Relaxed point defects in Gd3Y13O24 (P1)

Each is one defect in a periodic cell, named by the atoms that it adds and removes. Nearby atoms may have rearranged, and its site needn't be the most stable one. Unless it was free, the lattice is the bulk crystal's, which may come from another functional.

One interstitial K atom (Gd6KO48Y26, net moment 13 μB), relaxed in r2SCAN with the lattice free:
81
Lattice="6.1656 8.7363 0.0013 -6.1638 4.3679 7.5666 6.1665 -4.3673 7.5695" pbc="T T T"
Y 3.458 4.066 0.483
O 0.789 0.682 2.001
Y -0.047 2.871 2.146
Y 3.082 7.193 2.122
O 2.187 3.249 2.214
O 4.341 5.299 2.282
Y 2.884 1.094 2.367
O 4.07 8.517 3.67
O 6.907 6.374 3.788
O 4.361 2.177 3.93
Y 3.293 4.211 4.003
O 2.236 6.197 4.009
Y 6.316 8.583 4.041
O 2.431 -0.045 4.298
Y -2.673 1.915 4.278
O -0.356 2.07 4.265
Y 6.64 2.016 4.436
Gd 3.417 7.368 5.627
O 2.221 3.119 5.712
O -0.376 5.438 5.683
O 4.361 5.159 5.79
O 8.918 5.525 5.76
Gd 3.479 1.226 5.905
Y -2.696 5.593 5.893
Y 6.565 5.631 5.911
Gd 0.438 9.911 5.887
O -2.331 3.37 6.009
O 5.748 0.738 6.093
O 6.932 3.408 6.082
O 5.705 7.777 6.062
O 2.698 9.488 6.086
Y 0 3.259 6.162
Y 9.267 3.297 6.196
Y 0.366 6.649 7.356
O 2.605 -0.173 7.5
O -0.528 8.642 7.521
O 5.533 -2.073 7.583
Gd 3.103 4.354 7.569
O 2.548 6.658 7.617
O -0.593 1.684 7.743
O 8.634 1.721 7.736
Y -2.874 2.058 7.816
Y 9.435 6.406 7.822
Y 6.376 2.045 7.87
O 4.103 2.336 7.914
O 1.031 11.094 7.909
O -2.153 6.2 7.985
O 7.16 6.174 8.036
Y 6.564 8.402 8.042
O 0.893 4.176 8.057
O 10.095 4.231 8.12
Y 3.507 0.797 9.466
O -2.216 3.423 9.542
O 7.043 3.421 9.548
Y 0.398 9.552 9.473
O 5.827 0.727 9.63
O 3.942 5.066 9.566
K -0.541 5.36 9.643
O 2.765 9.48 9.623
Y 0.06 2.657 9.682
Y 3.076 7.238 9.732
O 5.31 7.635 9.786
O 3.825 -1.412 9.86
O 1.285 0.868 9.863
Y 6.148 5.461 9.938
O 0.797 7.398 9.91
O 0.996 4.129 11.239
O 3.815 2.015 11.336
Y 3.08 10.921 11.326
Y 6.187 2.243 11.368
O 7.442 6.538 11.478
O -0.853 1.851 11.61
Y 3.267 4.228 11.578
Y 6.365 8.541 11.596
O 5.494 4.358 11.851
O 2.731 6.464 11.879
Gd 0.399 2.999 13.22
O 5.297 7.5 13.303
O 1.261 0.798 13.37
O 2.61 3.425 13.615
Gd 6.157 8.72 15.116
